Relaxed structures from a DFT study of Al at the coincidence interface of Mo(110) with Ti-terminated TiN(111)

They can include metastable forms and reference structures, such as a clean host or a free molecule. Learned potentials proposed many of the starting structures, and made any amorphous part.

A slab (AlMo84N39Ti52, net moment 6.7 μB), relaxed in r2SCAN with the first 40 atoms held:
176
Lattice="7.2762 2.5725 0 -1.819 12.8626 0 0 0 33.65" pbc="T T F"
N 1.835 0.884 12.577
N 0.319 3.456 12.578
N 3.259 3.461 12.578
N 6.189 3.461 12.577
N 1.681 6.017 12.583
N 4.643 6.024 12.578
N 0.082 8.575 12.595
N 3.031 8.578 12.595
N 5.992 8.583 12.59
N -1.424 11.161 12.583
N 1.496 11.155 12.588
N 4.421 11.15 12.592
N 2.935 13.741 12.579
Ti 1.846 2.611 13.77
Ti 4.768 2.605 13.777
Ti 0.226 5.182 13.75
Ti 3.209 5.189 13.752
Ti 6.176 5.189 13.76
Ti 1.546 7.737 13.759
Ti 4.521 7.745 13.751
Ti -0.001 10.304 13.781
Ti 2.92 10.304 13.777
Ti 5.861 10.306 13.769
Ti -1.424 12.889 13.78
Ti 1.472 12.885 13.781
Ti 4.369 12.88 13.781
Mo 1.382 1.33 16.116
Mo 5.931 3.897 16.137
Mo -0.294 6.532 16.12
Mo 2.426 6.517 16.117
Mo 5.132 6.501 16.129
Mo -1.203 9.114 16.118
Mo 1.534 9.121 16.127
Mo 4.26 9.118 16.127
Mo 0.562 11.66 16.099
Mo 3.323 11.675 16.106
Mo 2.311 14.204 16.103
Mo 5.072 14.217 16.098
Mo 0.544 3.909 16.151
Mo 3.229 3.897 16.155
Al 1.597 11.199 4.444
Ti 1.797 2.604 6.498
Ti 4.729 2.604 6.494
Ti 0.258 5.178 6.493
Ti 3.189 5.181 6.497
Ti 6.131 5.177 6.492
Ti 1.648 7.775 6.485
Ti 4.587 7.751 6.497
Ti 0.11 10.33 6.508
Ti 3.035 10.329 6.519
Ti 5.978 10.323 6.497
Ti -1.401 12.875 6.484
Ti 1.511 12.886 6.516
Ti 4.421 12.876 6.483
N 0.342 1.739 7.624
N 3.279 1.754 7.639
N 1.742 4.318 7.633
N 4.68 4.318 7.629
N 0.199 6.891 7.625
N 3.133 6.892 7.629
N 6.078 6.891 7.629
N 4.538 9.454 7.64
N 5.918 12.03 7.634
N 4.398 14.604 7.622
N 1.588 9.458 7.653
N 0.054 12.032 7.656
N 2.992 12.033 7.662
Ti 0.289 3.458 8.847
Ti 6.167 3.458 8.845
Ti 1.683 6.033 8.848
Ti 4.626 6.031 8.848
Ti 1.824 0.891 8.859
Ti 3.23 3.46 8.851
Ti 0.131 8.595 8.857
Ti 3.08 8.595 8.86
Ti 6.019 8.599 8.851
Ti -1.408 11.166 8.854
Ti 1.532 11.168 8.874
Ti 4.478 11.165 8.862
Ti 2.939 13.752 8.859
N 1.788 2.602 10.113
N 4.724 2.602 10.115
N 0.243 5.167 10.111
N 3.186 5.171 10.111
N 6.128 5.17 10.109
N 1.624 7.739 10.116
N 4.573 7.737 10.115
N 0.075 10.309 10.125
N 3.018 10.307 10.127
N 5.958 10.307 10.122
N -1.441 12.888 10.113
N 1.49 12.891 10.123
N 4.42 12.885 10.12
Ti 0.353 1.742 11.384
Ti 3.289 1.742 11.387
Ti 1.744 4.31 11.378
Ti 4.691 4.313 11.382
Ti 0.169 6.868 11.375
Ti 3.117 6.873 11.374
Ti 6.071 6.877 11.375
Ti 1.562 9.439 11.381
Ti 4.5 9.438 11.38
Ti 0.05 12.024 11.383
Ti 2.977 12.02 11.382
Ti 5.906 12.017 11.381
Ti 4.4 14.601 11.383
Mo 2.362 2.641 18.341
Mo 5.093 2.641 18.331
Mo 0.579 7.797 18.343
Mo -0.346 10.374 18.319
Mo 2.39 10.373 18.323
Mo 5.124 10.371 18.331
Mo -1.272 12.935 18.322
Mo 1.461 12.94 18.317
Mo 4.195 12.944 18.316
Mo -0.367 2.645 18.351
Mo 1.465 5.224 18.371
Mo 4.184 5.221 18.363
Mo 3.304 7.796 18.357
Mo 6.023 7.797 18.369
Mo 1.462 1.359 20.56
Mo 0.561 3.932 20.572
Mo 3.287 3.93 20.57
Mo 6.012 3.93 20.565
Mo -0.352 6.513 20.569
Mo 2.378 6.511 20.572
Mo 5.108 6.507 20.573
Mo -1.256 9.084 20.556
Mo 1.471 9.085 20.561
Mo 4.197 9.086 20.565
Mo 0.561 11.653 20.552
Mo 3.291 11.654 20.553
Mo 2.373 14.223 20.556
Mo 5.105 14.224 20.553
Mo -0.35 2.649 22.802
Mo 2.379 2.649 22.799
Mo 5.108 2.648 22.796
Mo 1.469 5.223 22.801
Mo 4.198 5.223 22.802
Mo 0.559 7.796 22.798
Mo 3.288 7.796 22.8
Mo 6.017 7.796 22.8
Mo -0.351 10.367 22.791
Mo 2.378 10.368 22.793
Mo 5.107 10.369 22.796
Mo -1.259 12.938 22.794
Mo 1.469 12.938 22.792
Mo 4.197 12.939 22.791
Mo 1.47 1.361 25.036
Mo 0.561 3.934 25.041
Mo 3.29 3.934 25.039
Mo 6.018 3.934 25.038
Mo -0.352 6.51 25.04
Mo 2.378 6.509 25.041
Mo 5.107 6.508 25.041
Mo -1.261 9.083 25.035
Mo 1.467 9.084 25.037
Mo 4.195 9.083 25.038
Mo 0.559 11.654 25.032
Mo 3.287 11.655 25.033
Mo 2.379 14.225 25.034
Mo 5.107 14.226 25.033
Mo -0.346 2.65 27.163
Mo 2.382 2.649 27.163
Mo 5.11 2.649 27.162
Mo 1.471 5.223 27.163
Mo 4.2 5.223 27.163
Mo 0.556 7.796 27.162
Mo 3.286 7.796 27.163
Mo 6.016 7.796 27.163
Mo -0.353 10.368 27.161
Mo 2.375 10.368 27.161
Mo 5.103 10.369 27.162
Mo -1.258 12.939 27.162
Mo 1.469 12.939 27.161
Mo 4.196 12.939 27.161

A slab (AlMo84N39Ti52, net moment 6.7 μB), relaxed in r2SCAN with the first 40 atoms held:
176
Lattice="7.2762 2.5725 0 -1.819 12.8626 0 0 0 33.65" pbc="T T F"
N 1.835 0.884 12.577
N 0.319 3.456 12.578
N 3.259 3.461 12.578
N 6.189 3.461 12.577
N 1.681 6.017 12.583
N 4.643 6.024 12.578
N 0.082 8.575 12.595
N 3.031 8.578 12.595
N 5.992 8.583 12.59
N -1.424 11.161 12.583
N 1.496 11.155 12.588
N 4.421 11.15 12.592
N 2.935 13.741 12.579
Ti 1.846 2.611 13.77
Ti 4.768 2.605 13.777
Ti 0.226 5.182 13.75
Ti 3.209 5.189 13.752
Ti 6.176 5.189 13.76
Ti 1.546 7.737 13.759
Ti 4.521 7.745 13.751
Ti -0.001 10.304 13.781
Ti 2.92 10.304 13.777
Ti 5.861 10.306 13.769
Ti -1.424 12.889 13.78
Ti 1.472 12.885 13.781
Ti 4.369 12.88 13.781
Mo 1.382 1.33 16.116
Mo 5.931 3.897 16.137
Mo -0.294 6.532 16.12
Mo 2.426 6.517 16.117
Mo 5.132 6.501 16.129
Mo -1.203 9.114 16.118
Mo 1.534 9.121 16.127
Mo 4.26 9.118 16.127
Mo 0.562 11.66 16.099
Mo 3.323 11.675 16.106
Mo 2.311 14.204 16.103
Mo 5.072 14.217 16.098
Mo 0.544 3.909 16.151
Mo 3.229 3.897 16.155
Al 1.526 9.451 4.417
Ti 1.793 2.605 6.495
Ti 4.727 2.609 6.494
Ti 0.261 5.172 6.49
Ti 3.189 5.173 6.494
Ti 6.135 5.172 6.489
Ti 1.649 7.776 6.53
Ti 4.568 7.758 6.483
Ti 0.127 10.313 6.539
Ti 3.018 10.306 6.525
Ti 6 10.342 6.481
Ti -1.432 12.892 6.494
Ti 1.506 12.875 6.487
Ti 4.45 12.899 6.49
N 0.342 1.743 7.632
N 3.277 1.74 7.626
N 1.741 4.317 7.633
N 4.678 4.32 7.63
N 0.189 6.885 7.629
N 3.142 6.884 7.634
N 6.075 6.894 7.618
N 4.541 9.461 7.624
N 0.053 12.04 7.642
N 2.995 12.038 7.634
N 5.921 12.03 7.641
N 4.393 14.605 7.634
N 1.594 9.459 7.704
Ti 0.287 3.459 8.846
Ti 3.228 3.459 8.848
Ti 6.165 3.457 8.85
Ti 4.626 6.032 8.845
Ti 6.016 8.601 8.842
Ti 2.939 13.744 8.848
Ti 1.825 0.885 8.851
Ti 1.683 6.029 8.852
Ti 0.13 8.593 8.869
Ti 3.085 8.595 8.869
Ti -1.403 11.172 8.857
Ti 1.536 11.178 8.872
Ti 4.474 11.168 8.852
N 1.788 2.601 10.112
N 4.722 2.6 10.114
N 0.241 5.166 10.111
N 3.188 5.168 10.11
N 6.128 5.171 10.11
N 1.626 7.736 10.123
N 4.575 7.736 10.117
N 0.078 10.312 10.128
N 3.018 10.311 10.128
N 5.955 10.306 10.122
N -1.441 12.891 10.116
N 1.49 12.892 10.122
N 4.42 12.886 10.119
Ti 0.354 1.743 11.384
Ti 3.289 1.742 11.385
Ti 1.744 4.309 11.377
Ti 4.691 4.313 11.381
Ti 0.169 6.867 11.377
Ti 3.118 6.871 11.376
Ti 6.07 6.878 11.373
Ti 1.562 9.44 11.383
Ti 4.501 9.439 11.379
Ti 0.049 12.025 11.385
Ti 2.978 12.021 11.382
Ti 5.904 12.016 11.381
Ti 4.399 14.601 11.382
Mo 2.362 2.641 18.341
Mo 5.093 2.641 18.331
Mo 0.579 7.797 18.343
Mo -0.346 10.374 18.319
Mo 2.39 10.373 18.323
Mo 5.124 10.371 18.331
Mo -1.272 12.935 18.322
Mo 1.461 12.94 18.317
Mo 4.195 12.944 18.316
Mo -0.367 2.645 18.351
Mo 1.465 5.224 18.371
Mo 4.184 5.221 18.363
Mo 3.304 7.796 18.357
Mo 6.023 7.797 18.369
Mo 1.462 1.359 20.56
Mo 0.561 3.931 20.572
Mo 3.287 3.93 20.569
Mo 6.012 3.93 20.565
Mo -0.352 6.513 20.569
Mo 2.378 6.51 20.572
Mo 5.108 6.507 20.573
Mo -1.256 9.083 20.556
Mo 1.471 9.085 20.56
Mo 4.197 9.086 20.565
Mo 0.56 11.652 20.552
Mo 3.291 11.654 20.553
Mo 2.373 14.223 20.556
Mo 5.105 14.224 20.553
Mo -0.35 2.649 22.801
Mo 2.379 2.648 22.799
Mo 5.108 2.648 22.796
Mo 1.469 5.223 22.801
Mo 4.198 5.223 22.802
Mo 0.559 7.796 22.798
Mo 3.288 7.796 22.799
Mo 6.017 7.796 22.8
Mo -0.351 10.367 22.791
Mo 2.378 10.368 22.793
Mo 5.107 10.368 22.796
Mo -1.259 12.938 22.794
Mo 1.469 12.938 22.792
Mo 4.197 12.939 22.791
Mo 1.47 1.361 25.035
Mo 0.561 3.934 25.04
Mo 3.29 3.934 25.039
Mo 6.018 3.933 25.037
Mo -0.352 6.51 25.04
Mo 2.377 6.509 25.041
Mo 5.107 6.508 25.041
Mo -1.261 9.083 25.035
Mo 1.466 9.084 25.036
Mo 4.195 9.083 25.038
Mo 0.559 11.654 25.032
Mo 3.287 11.655 25.033
Mo 2.379 14.224 25.034
Mo 5.107 14.225 25.032
Mo -0.346 2.65 27.162
Mo 2.382 2.649 27.163
Mo 5.11 2.648 27.162
Mo 1.471 5.223 27.163
Mo 4.2 5.223 27.163
Mo 0.556 7.796 27.162
Mo 3.286 7.796 27.162
Mo 6.016 7.796 27.162
Mo -0.353 10.368 27.161
Mo 2.375 10.368 27.161
Mo 5.103 10.368 27.162
Mo -1.258 12.939 27.161
Mo 1.469 12.939 27.161
Mo 4.196 12.939 27.16

A slab (AlMo84N39Ti52, net moment 6.8 μB), relaxed in r2SCAN with the first 40 atoms held:
176
Lattice="7.2762 2.5725 0 -1.819 12.8626 0 0 0 33.65" pbc="T T F"
N 1.835 0.884 12.577
N 0.319 3.456 12.578
N 3.259 3.461 12.578
N 6.189 3.461 12.577
N 1.681 6.017 12.583
N 4.643 6.024 12.578
N 0.082 8.575 12.595
N 3.031 8.578 12.595
N 5.992 8.583 12.59
N -1.424 11.161 12.583
N 1.496 11.155 12.588
N 4.421 11.15 12.592
N 2.935 13.741 12.579
Ti 1.846 2.611 13.77
Ti 4.768 2.605 13.777
Ti 0.226 5.182 13.75
Ti 3.209 5.189 13.752
Ti 6.176 5.189 13.76
Ti 1.546 7.737 13.759
Ti 4.521 7.745 13.751
Ti -0.001 10.304 13.781
Ti 2.92 10.304 13.777
Ti 5.861 10.306 13.769
Ti -1.424 12.889 13.78
Ti 1.472 12.885 13.781
Ti 4.369 12.88 13.781
Mo 1.382 1.33 16.116
Mo 5.931 3.897 16.137
Mo -0.294 6.532 16.12
Mo 2.426 6.517 16.117
Mo 5.132 6.501 16.129
Mo -1.203 9.114 16.118
Mo 1.534 9.121 16.127
Mo 4.26 9.118 16.127
Mo 0.562 11.66 16.099
Mo 3.323 11.675 16.106
Mo 2.311 14.204 16.103
Mo 5.072 14.217 16.098
Mo 0.544 3.909 16.151
Mo 3.229 3.897 16.155
Al 1.674 4.304 4.415
Ti 1.796 2.628 6.529
Ti 4.713 2.611 6.485
Ti 0.274 5.17 6.535
Ti 3.167 5.162 6.522
Ti 6.15 5.195 6.48
Ti 1.645 7.733 6.486
Ti 4.593 7.756 6.488
Ti 0.104 10.324 6.497
Ti 3.039 10.329 6.495
Ti 5.978 10.322 6.495
Ti -1.418 12.886 6.491
Ti 1.506 12.888 6.496
Ti 4.447 12.889 6.492
N 0.335 1.742 7.629
N 3.284 1.739 7.636
N 4.691 4.32 7.621
N 0.193 6.897 7.637
N 3.141 6.896 7.629
N 6.071 6.889 7.635
N 1.59 9.455 7.628
N 4.529 9.458 7.633
N 0.055 12.031 7.639
N 2.99 12.033 7.636
N 5.929 12.029 7.636
N 4.393 14.609 7.623
N 1.745 4.319 7.699
Ti 6.164 3.458 8.841
Ti 4.626 6.03 8.845
Ti 3.075 8.598 8.847
Ti 1.825 0.883 8.854
Ti 0.284 3.454 8.863
Ti 3.237 3.455 8.865
Ti 1.683 6.039 8.867
Ti 0.137 8.598 8.854
Ti 6.015 8.602 8.854
Ti -1.403 11.171 8.851
Ti 1.536 11.17 8.853
Ti 4.473 11.169 8.854
Ti 2.941 13.746 8.85
N 1.79 2.598 10.119
N 4.727 2.597 10.117
N 0.24 5.169 10.12
N 3.188 5.17 10.119
N 6.125 5.168 10.114
N 1.625 7.743 10.121
N 4.57 7.739 10.113
N 0.079 10.312 10.12
N 3.016 10.31 10.12
N 5.957 10.312 10.119
N -1.441 12.888 10.115
N 1.492 12.886 10.117
N 4.422 12.885 10.119
Ti 0.355 1.741 11.385
Ti 3.289 1.74 11.387
Ti 1.745 4.309 11.382
Ti 4.692 4.313 11.383
Ti 0.167 6.87 11.378
Ti 3.119 6.874 11.376
Ti 6.069 6.879 11.376
Ti 1.562 9.441 11.379
Ti 4.5 9.439 11.377
Ti 0.05 12.023 11.381
Ti 2.977 12.02 11.38
Ti 5.905 12.017 11.379
Ti 4.399 14.601 11.382
Mo 2.362 2.641 18.341
Mo 5.092 2.641 18.331
Mo 0.579 7.797 18.343
Mo -0.346 10.374 18.319
Mo 2.39 10.373 18.323
Mo 5.124 10.371 18.331
Mo -1.272 12.935 18.322
Mo 1.461 12.94 18.316
Mo 4.195 12.944 18.316
Mo -0.368 2.645 18.351
Mo 1.465 5.224 18.371
Mo 4.184 5.221 18.363
Mo 3.304 7.796 18.357
Mo 6.023 7.797 18.369
Mo 1.462 1.359 20.56
Mo 0.561 3.931 20.572
Mo 3.287 3.93 20.569
Mo 6.012 3.93 20.565
Mo -0.352 6.513 20.569
Mo 2.378 6.511 20.572
Mo 5.108 6.507 20.573
Mo -1.256 9.083 20.556
Mo 1.471 9.085 20.56
Mo 4.197 9.086 20.565
Mo 0.56 11.652 20.552
Mo 3.291 11.654 20.553
Mo 2.373 14.223 20.556
Mo 5.105 14.224 20.553
Mo -0.35 2.649 22.801
Mo 2.379 2.648 22.799
Mo 5.108 2.648 22.796
Mo 1.469 5.223 22.801
Mo 4.198 5.223 22.802
Mo 0.559 7.796 22.798
Mo 3.288 7.796 22.799
Mo 6.017 7.796 22.8
Mo -0.351 10.367 22.791
Mo 2.378 10.368 22.793
Mo 5.106 10.368 22.795
Mo -1.259 12.938 22.793
Mo 1.468 12.938 22.792
Mo 4.197 12.939 22.791
Mo 1.47 1.361 25.035
Mo 0.561 3.934 25.04
Mo 3.29 3.934 25.039
Mo 6.018 3.933 25.037
Mo -0.352 6.51 25.04
Mo 2.377 6.509 25.041
Mo 5.107 6.508 25.041
Mo -1.261 9.083 25.035
Mo 1.467 9.084 25.036
Mo 4.195 9.083 25.038
Mo 0.559 11.654 25.032
Mo 3.287 11.655 25.033
Mo 2.379 14.225 25.034
Mo 5.107 14.226 25.032
Mo -0.346 2.65 27.162
Mo 2.382 2.649 27.163
Mo 5.11 2.649 27.162
Mo 1.471 5.223 27.163
Mo 4.2 5.223 27.163
Mo 0.556 7.796 27.162
Mo 3.286 7.796 27.162
Mo 6.016 7.796 27.162
Mo -0.353 10.368 27.161
Mo 2.375 10.368 27.161
Mo 5.103 10.369 27.162
Mo -1.258 12.939 27.161
Mo 1.469 12.939 27.161
Mo 4.196 12.939 27.16

A slab (AlMo84N39Ti52, net moment 6.7 μB), relaxed in r2SCAN with the first 40 atoms held:
176
Lattice="7.2762 2.5725 0 -1.819 12.8626 0 0 0 33.65" pbc="T T F"
N 1.835 0.884 12.577
N 0.319 3.456 12.578
N 3.259 3.461 12.578
N 6.189 3.461 12.577
N 1.681 6.017 12.583
N 4.643 6.024 12.578
N 0.082 8.575 12.595
N 3.031 8.578 12.595
N 5.992 8.583 12.59
N -1.424 11.161 12.583
N 1.496 11.155 12.588
N 4.421 11.15 12.592
N 2.935 13.741 12.579
Ti 1.846 2.611 13.77
Ti 4.768 2.605 13.777
Ti 0.226 5.182 13.75
Ti 3.209 5.189 13.752
Ti 6.176 5.189 13.76
Ti 1.546 7.737 13.759
Ti 4.521 7.745 13.751
Ti -0.001 10.304 13.781
Ti 2.92 10.304 13.777
Ti 5.861 10.306 13.769
Ti -1.424 12.889 13.78
Ti 1.472 12.885 13.781
Ti 4.369 12.88 13.781
Mo 1.382 1.33 16.116
Mo 5.931 3.897 16.137
Mo -0.294 6.532 16.12
Mo 2.426 6.517 16.117
Mo 5.132 6.501 16.129
Mo -1.203 9.114 16.118
Mo 1.534 9.121 16.127
Mo 4.26 9.118 16.127
Mo 0.562 11.66 16.099
Mo 3.323 11.675 16.106
Mo 2.311 14.204 16.103
Mo 5.072 14.217 16.098
Mo 0.544 3.909 16.151
Mo 3.229 3.897 16.155
Al 5.865 12.016 4.417
Ti 1.789 2.61 6.493
Ti 4.727 2.602 6.494
Ti 0.249 5.173 6.494
Ti 3.195 5.173 6.489
Ti 6.131 5.178 6.494
Ti 4.596 7.744 6.489
Ti 1.627 7.759 6.484
Ti 0.08 10.306 6.524
Ti 3.06 10.341 6.482
Ti 5.984 10.349 6.532
Ti -1.429 12.875 6.487
Ti 1.514 12.899 6.49
Ti 4.467 12.885 6.538
N 0.341 1.741 7.624
N 3.276 1.743 7.632
N 1.739 4.32 7.63
N 4.68 4.316 7.631
N 0.201 6.883 7.636
N 3.134 6.893 7.619
N 6.077 6.889 7.633
N 1.601 9.46 7.625
N 4.524 9.456 7.631
N 0.059 12.039 7.633
N 2.984 12.03 7.641
N 4.393 14.614 7.641
N 5.932 12.032 7.705
Ti 1.823 0.883 8.848
Ti 0.289 3.459 8.847
Ti 3.228 3.458 8.848
Ti 6.166 3.459 8.85
Ti 1.684 6.031 8.847
Ti 4.622 6.032 8.846
Ti 3.075 8.599 8.843
Ti 0.145 8.594 8.87
Ti 6.017 8.6 8.853
Ti -1.4 11.18 8.871
Ti 1.536 11.168 8.852
Ti 4.467 11.164 8.87
Ti 2.938 13.746 8.856
N 1.788 2.601 10.112
N 4.722 2.602 10.114
N 0.243 5.167 10.111
N 3.187 5.169 10.11
N 6.127 5.172 10.11
N 1.629 7.735 10.12
N 4.57 7.738 10.113
N 0.081 10.312 10.129
N 3.014 10.306 10.123
N 5.958 10.307 10.126
N -1.441 12.894 10.12
N 1.488 12.888 10.117
N 4.42 12.886 10.127
Ti 0.354 1.743 11.384
Ti 3.288 1.742 11.384
Ti 1.745 4.31 11.378
Ti 4.69 4.314 11.381
Ti 0.168 6.867 11.378
Ti 3.117 6.874 11.372
Ti 6.07 6.878 11.374
Ti 1.563 9.44 11.38
Ti 4.5 9.437 11.379
Ti 0.052 12.024 11.383
Ti 2.975 12.02 11.382
Ti 5.905 12.015 11.383
Ti 4.398 14.601 11.386
Mo 2.362 2.641 18.341
Mo 5.093 2.641 18.331
Mo 0.579 7.797 18.343
Mo -0.346 10.374 18.319
Mo 2.39 10.373 18.323
Mo 5.124 10.371 18.331
Mo -1.272 12.935 18.322
Mo 1.461 12.94 18.317
Mo 4.195 12.944 18.316
Mo -0.367 2.645 18.351
Mo 1.465 5.224 18.371
Mo 4.184 5.221 18.363
Mo 3.304 7.796 18.357
Mo 6.023 7.797 18.369
Mo 1.462 1.359 20.56
Mo 0.561 3.932 20.572
Mo 3.287 3.93 20.569
Mo 6.012 3.93 20.565
Mo -0.352 6.513 20.569
Mo 2.378 6.511 20.572
Mo 5.108 6.507 20.573
Mo -1.256 9.084 20.556
Mo 1.471 9.085 20.561
Mo 4.197 9.086 20.565
Mo 0.56 11.653 20.552
Mo 3.291 11.654 20.553
Mo 2.373 14.223 20.556
Mo 5.105 14.224 20.553
Mo -0.35 2.649 22.801
Mo 2.379 2.649 22.799
Mo 5.108 2.648 22.796
Mo 1.469 5.223 22.801
Mo 4.198 5.223 22.802
Mo 0.559 7.796 22.798
Mo 3.288 7.796 22.799
Mo 6.017 7.796 22.8
Mo -0.351 10.367 22.791
Mo 2.378 10.368 22.793
Mo 5.106 10.368 22.796
Mo -1.259 12.938 22.794
Mo 1.468 12.938 22.792
Mo 4.197 12.939 22.791
Mo 1.47 1.361 25.035
Mo 0.561 3.934 25.04
Mo 3.29 3.934 25.039
Mo 6.018 3.933 25.037
Mo -0.352 6.51 25.04
Mo 2.378 6.509 25.041
Mo 5.107 6.508 25.041
Mo -1.261 9.083 25.035
Mo 1.467 9.084 25.036
Mo 4.195 9.083 25.038
Mo 0.559 11.654 25.032
Mo 3.287 11.655 25.033
Mo 2.379 14.225 25.034
Mo 5.107 14.226 25.033
Mo -0.346 2.65 27.163
Mo 2.382 2.649 27.163
Mo 5.11 2.649 27.162
Mo 1.471 5.223 27.163
Mo 4.2 5.223 27.163
Mo 0.556 7.796 27.162
Mo 3.286 7.796 27.162
Mo 6.016 7.796 27.162
Mo -0.353 10.368 27.161
Mo 2.375 10.368 27.161
Mo 5.103 10.369 27.162
Mo -1.258 12.939 27.161
Mo 1.469 12.939 27.161
Mo 4.196 12.939 27.16

A slab (Mo84N39Ti52, net moment 8.1 μB), relaxed in r2SCAN with the first 40 atoms held:
175
Lattice="7.2762 2.5725 0 -1.819 12.8626 0 0 0 33.65" pbc="T T F"
N 1.835 0.884 12.577
N 0.319 3.456 12.578
N 3.259 3.461 12.578
N 6.189 3.461 12.577
N 1.681 6.017 12.583
N 4.643 6.024 12.578
N 0.082 8.575 12.595
N 3.031 8.578 12.595
N 5.992 8.583 12.59
N -1.424 11.161 12.583
N 1.496 11.155 12.588
N 4.421 11.15 12.592
N 2.935 13.741 12.579
Ti 1.846 2.611 13.77
Ti 4.768 2.605 13.777
Ti 0.226 5.182 13.75
Ti 3.209 5.189 13.752
Ti 6.176 5.189 13.76
Ti 1.546 7.737 13.759
Ti 4.521 7.745 13.751
Ti -0.001 10.304 13.781
Ti 2.92 10.304 13.777
Ti 5.861 10.306 13.769
Ti -1.424 12.889 13.78
Ti 1.472 12.885 13.781
Ti 4.369 12.88 13.781
Mo 1.382 1.33 16.116
Mo 5.931 3.897 16.137
Mo -0.294 6.532 16.12
Mo 2.426 6.517 16.117
Mo 5.132 6.501 16.129
Mo -1.203 9.114 16.118
Mo 1.534 9.121 16.127
Mo 4.26 9.118 16.127
Mo 0.562 11.66 16.099
Mo 3.323 11.675 16.106
Mo 2.311 14.204 16.103
Mo 5.072 14.217 16.098
Mo 0.544 3.909 16.151
Mo 3.229 3.897 16.155
Ti 1.795 2.604 6.5
Ti 4.732 2.603 6.501
Ti 0.252 5.179 6.499
Ti 3.193 5.178 6.499
Ti 6.132 5.177 6.5
Ti 1.647 7.751 6.5
Ti 4.588 7.751 6.499
Ti 0.105 10.322 6.502
Ti 3.043 10.323 6.502
Ti 5.983 10.323 6.501
Ti -1.427 12.893 6.501
Ti 1.509 12.894 6.502
Ti 4.445 12.894 6.502
N 0.342 1.745 7.635
N 3.278 1.745 7.637
N 1.742 4.319 7.634
N 4.68 4.318 7.634
N 0.196 6.888 7.636
N 3.137 6.89 7.635
N 6.078 6.891 7.634
N 1.591 9.459 7.639
N 4.531 9.46 7.637
N 0.055 12.032 7.64
N 2.992 12.032 7.64
N 5.929 12.031 7.64
N 4.395 14.606 7.638
Ti 1.824 0.884 8.855
Ti 0.289 3.459 8.851
Ti 3.228 3.459 8.852
Ti 6.165 3.458 8.854
Ti 1.683 6.03 8.852
Ti 4.625 6.031 8.851
Ti 0.136 8.598 8.857
Ti 3.076 8.599 8.855
Ti 6.017 8.601 8.854
Ti -1.401 11.171 8.857
Ti 1.536 11.17 8.857
Ti 4.473 11.169 8.858
Ti 2.94 13.745 8.856
N 1.789 2.6 10.114
N 4.723 2.6 10.116
N 0.242 5.168 10.114
N 3.186 5.169 10.113
N 6.127 5.171 10.113
N 1.625 7.738 10.118
N 4.571 7.739 10.115
N 0.079 10.311 10.122
N 3.017 10.31 10.122
N 5.958 10.31 10.121
N -1.441 12.889 10.118
N 1.49 12.887 10.12
N 4.422 12.885 10.121
Ti 0.354 1.742 11.386
Ti 3.289 1.742 11.386
Ti 1.744 4.31 11.38
Ti 4.69 4.313 11.383
Ti 0.168 6.869 11.377
Ti 3.118 6.873 11.375
Ti 6.07 6.878 11.376
Ti 1.562 9.44 11.38
Ti 4.5 9.439 11.379
Ti 0.05 12.024 11.383
Ti 2.976 12.02 11.382
Ti 5.905 12.016 11.381
Ti 4.4 14.601 11.385
Mo 2.362 2.641 18.341
Mo 5.093 2.641 18.331
Mo 0.579 7.797 18.343
Mo -0.346 10.374 18.319
Mo 2.39 10.373 18.323
Mo 5.124 10.371 18.331
Mo -1.272 12.935 18.322
Mo 1.461 12.94 18.316
Mo 4.195 12.944 18.316
Mo -0.367 2.645 18.351
Mo 1.465 5.224 18.371
Mo 4.184 5.221 18.363
Mo 3.304 7.796 18.357
Mo 6.023 7.797 18.369
Mo 1.463 1.359 20.56
Mo 0.561 3.932 20.573
Mo 3.287 3.931 20.57
Mo 6.012 3.931 20.565
Mo -0.352 6.513 20.569
Mo 2.378 6.511 20.572
Mo 5.108 6.507 20.573
Mo -1.256 9.084 20.556
Mo 1.471 9.085 20.561
Mo 4.197 9.086 20.565
Mo 0.561 11.653 20.552
Mo 3.291 11.654 20.553
Mo 2.373 14.223 20.556
Mo 5.105 14.224 20.553
Mo -0.35 2.65 22.802
Mo 2.38 2.649 22.799
Mo 5.108 2.648 22.796
Mo 1.469 5.223 22.802
Mo 4.198 5.223 22.802
Mo 0.559 7.797 22.798
Mo 3.288 7.796 22.8
Mo 6.017 7.796 22.801
Mo -0.351 10.368 22.791
Mo 2.378 10.368 22.793
Mo 5.107 10.369 22.796
Mo -1.259 12.938 22.794
Mo 1.469 12.939 22.792
Mo 4.197 12.94 22.791
Mo 1.471 1.362 25.036
Mo 0.561 3.935 25.041
Mo 3.29 3.934 25.04
Mo 6.019 3.934 25.038
Mo -0.352 6.51 25.04
Mo 2.378 6.509 25.041
Mo 5.107 6.508 25.042
Mo -1.262 9.084 25.035
Mo 1.466 9.084 25.037
Mo 4.195 9.084 25.039
Mo 0.559 11.655 25.032
Mo 3.287 11.656 25.033
Mo 2.38 14.225 25.034
Mo 5.107 14.226 25.033
Mo -0.346 2.65 27.163
Mo 2.383 2.649 27.163
Mo 5.111 2.649 27.162
Mo 1.471 5.224 27.163
Mo 4.201 5.223 27.163
Mo 0.556 7.796 27.162
Mo 3.286 7.797 27.163
Mo 6.016 7.796 27.163
Mo -0.353 10.369 27.161
Mo 2.375 10.37 27.162
Mo 5.103 10.369 27.162
Mo -1.257 12.939 27.162
Mo 1.469 12.94 27.161
Mo 4.196 12.94 27.161
